Relaxed structures from a DFT study of the aqueous cleavage of the Ge-O bond of Ge(OH)3-OGe(OH)3 (a cluster model of GeO2) by H2SO4; 3 further explicit waters, its parts already together

They can include metastable forms and fragments. Learned potentials proposed many of the starting structures.

The reactants' complex (2 Ge, 14 H, 14 O and 1 S atoms, singlet), relaxed in B3LYP-D4 in a continuum of water:
31
pbc="F F F"
O 1.923 1.502 1.195
Ge 1.733 -0.158 0.651
O 3.279 -1.01 0.63
O 0.687 -1.053 1.774
O 0.989 -0.112 -0.981
Ge -0.309 -1.117 -1.708
O -1.856 -0.486 -1.084
O -0.313 -0.811 -3.446
O -0.155 -2.833 -1.391
O 0.792 2.391 -1.993
S -0.472 3.034 -1.262
O -0.161 2.988 0.18
O -0.54 4.373 -1.8
O -1.627 2.196 -1.586
O -1.83 -0.415 1.542
O -1.982 2.06 1.997
O 0.619 -3.644 1.105
H 1.193 2.085 0.873
H 3.918 -0.622 0.008
H 0.702 -2.036 1.608
H -1.902 0.489 -1.261
H 0.523 -1.062 -3.875
H 0.11 -3.085 -0.47
H 0.95 1.459 -1.67
H -1.335 2.461 1.368
H -0.863 -0.674 1.711
H -1.938 -0.488 0.539
H -1.909 0.604 1.77
H -1.67 2.302 2.884
H -0.014 -4.21 1.576
H 1.459 -4.13 1.112

The products' complex (2 Ge, 14 H, 14 O and 1 S atoms, singlet), relaxed in B3LYP-D4 in a continuum of water:
31
pbc="F F F"
O 0.188 3.211 3.013
Ge 0.412 1.893 1.854
O 1.539 0.834 2.689
O 0.976 2.501 0.27
O -1.089 1.016 1.483
Ge 0.559 -0.492 -2.143
O -1.208 -0.554 -2.116
O 1.216 -1.138 -3.646
O 1.278 1.093 -1.999
O 0.968 -1.647 -0.802
S 2.243 -1.815 0.133
O 2.72 -3.164 -0.097
O 3.18 -0.761 -0.205
O 1.673 -1.649 1.492
O -2.181 -2.401 -0.321
O -0.96 -1.541 1.72
O -2.187 1.65 -0.893
H -0.384 3.918 2.671
H 1.639 -0.044 2.249
H 1.753 3.081 0.341
H -1.6 0.269 -1.716
H -3.153 1.755 -0.899
H 1.124 1.553 -1.132
H -1.834 2.476 -1.264
H 0.028 -1.699 1.633
H -1.438 -1.951 0.888
H -1.929 -3.302 -0.579
H -1.066 -0.527 1.648
H 0.897 -2.033 -3.847
H -1.51 1.283 0.619
H -1.853 -1.815 -1.046

An intermediate (2 Ge, 14 H, 14 O and 1 S atoms, singlet), relaxed in B3LYP-D4 in a continuum of water:
31
pbc="F F F"
O 0.416 3.481 -1.239
Ge -0.079 1.788 -1.074
O 1.04 0.658 -1.853
O -1.704 1.491 -1.742
O -0.238 1.575 0.659
Ge 0.206 0.335 1.849
O 0.298 -1.391 1.375
O -1.798 0.067 2.106
O 0.188 0.84 3.551
O 3.268 0.625 -0.402
S 3.248 -0.026 0.922
O 4.474 0.209 1.665
O 2.9 -1.455 0.808
O 2.106 0.646 1.741
O 0.024 -1.739 -2.586
O -1.265 -2.258 -0.476
O -2.993 -0.332 -0.225
H 0.573 3.739 -2.163
H 1.915 0.616 -1.371
H -1.72 1.389 -2.709
H -2.031 -1.598 -0.452
H -2.315 -0.081 1.257
H 1.094 1.013 3.853
H -2.041 -0.65 2.717
H 1.238 -1.622 1.15
H 0.464 -0.879 -2.359
H 0.742 -2.37 -2.751
H -0.644 -1.958 0.278
H -0.742 -2.089 -1.362
H -2.668 0.367 -0.847
H -3.956 -0.39 -0.322

An intermediate (2 Ge, 14 H, 14 O and 1 S atoms, singlet), relaxed in B3LYP-D4 in a continuum of water:
31
pbc="F F F"
O -1.169 -2.762 -0.397
Ge -1.395 -1.546 -1.647
O -3.067 -1.567 -2.196
O -0.412 -1.67 -3.094
O -0.972 0.077 -0.912
Ge -0.898 0.771 0.92
O -0.795 1.403 2.811
O -0.242 2.329 0.404
O -2.616 0.385 1.1
O 1.439 -2.348 0.41
S 1.632 -1.022 0.992
O 2.426 -1.038 2.216
O 2.088 -0.028 0.024
O 0.186 -0.577 1.473
O 0.108 1.817 -2.406
O 1.438 0.912 3.967
O 1.858 -0.217 -2.706
H -0.244 -2.747 -0.053
H -3.703 -1.71 -1.474
H 0.464 -1.209 -2.996
H 0.098 1.225 3.295
H -0.07 2.387 -0.558
H -2.916 0.519 2.014
H -0.382 2.128 -3.184
H -1.025 2.339 2.942
H 0.854 1.26 -2.735
H -0.613 0.755 -1.604
H 1.309 0.545 4.855
H 1.865 0.194 3.445
H 2.697 -0.373 -3.165
H 2.057 -0.231 -1.741

An intermediate (2 Ge, 14 H, 14 O and 1 S atoms, singlet), relaxed in B3LYP-D4 in a continuum of water:
31
pbc="F F F"
O -3.931 2.148 -0.324
Ge -2.259 2.141 0.215
O -1.516 3.735 0.073
O -2.272 1.434 1.834
O -1.206 1.04 -0.795
Ge 0.746 0.748 -0.319
O 0.924 2.517 -0.467
O 0.14 0.046 1.221
O 0.912 -0.28 -1.785
O 2.555 -0.383 2.336
S 3.343 -0.416 1.094
O 3.365 -1.778 0.512
O 2.605 0.498 0.067
O 4.678 0.131 1.238
O 1.4 -2.689 -0.876
O -2.354 -1.194 -1.218
O -0.699 -2.489 0.581
H -4.083 2.74 -1.08
H -0.555 3.601 -0.1
H -1.458 0.892 1.932
H 1.8 2.808 -0.165
H -1.683 0.141 -1.001
H 0.158 -0.204 -2.393
H 0.897 -0.11 1.839
H 2.189 -2.401 -0.289
H 1.206 -1.861 -1.422
H 0.584 -2.759 -0.258
H -1.861 -1.811 -0.629
H -2.209 -1.523 -2.12
H -0.478 -1.621 1.002
H -0.938 -3.101 1.294

A reactant or product on its own (1 Ge, 4 H, 7 O and 1 S atoms, singlet), relaxed in B3LYP-D4 in a continuum of water:
13
pbc="F F F"
O -2.078 0.129 -2.454
S -1.247 0.605 -1.396
O -0.455 1.783 -1.597
O -2.191 0.81 -0.154
O -0.319 -0.566 -0.95
Ge 0.861 -0.499 0.475
O -0.125 0.488 1.562
O 1.149 -2.17 0.906
O 2.343 0.321 0.046
H -1.646 0.931 0.671
H 0.371 1.094 2.14
H 0.335 -2.661 1.116
H 3.002 -0.266 -0.365
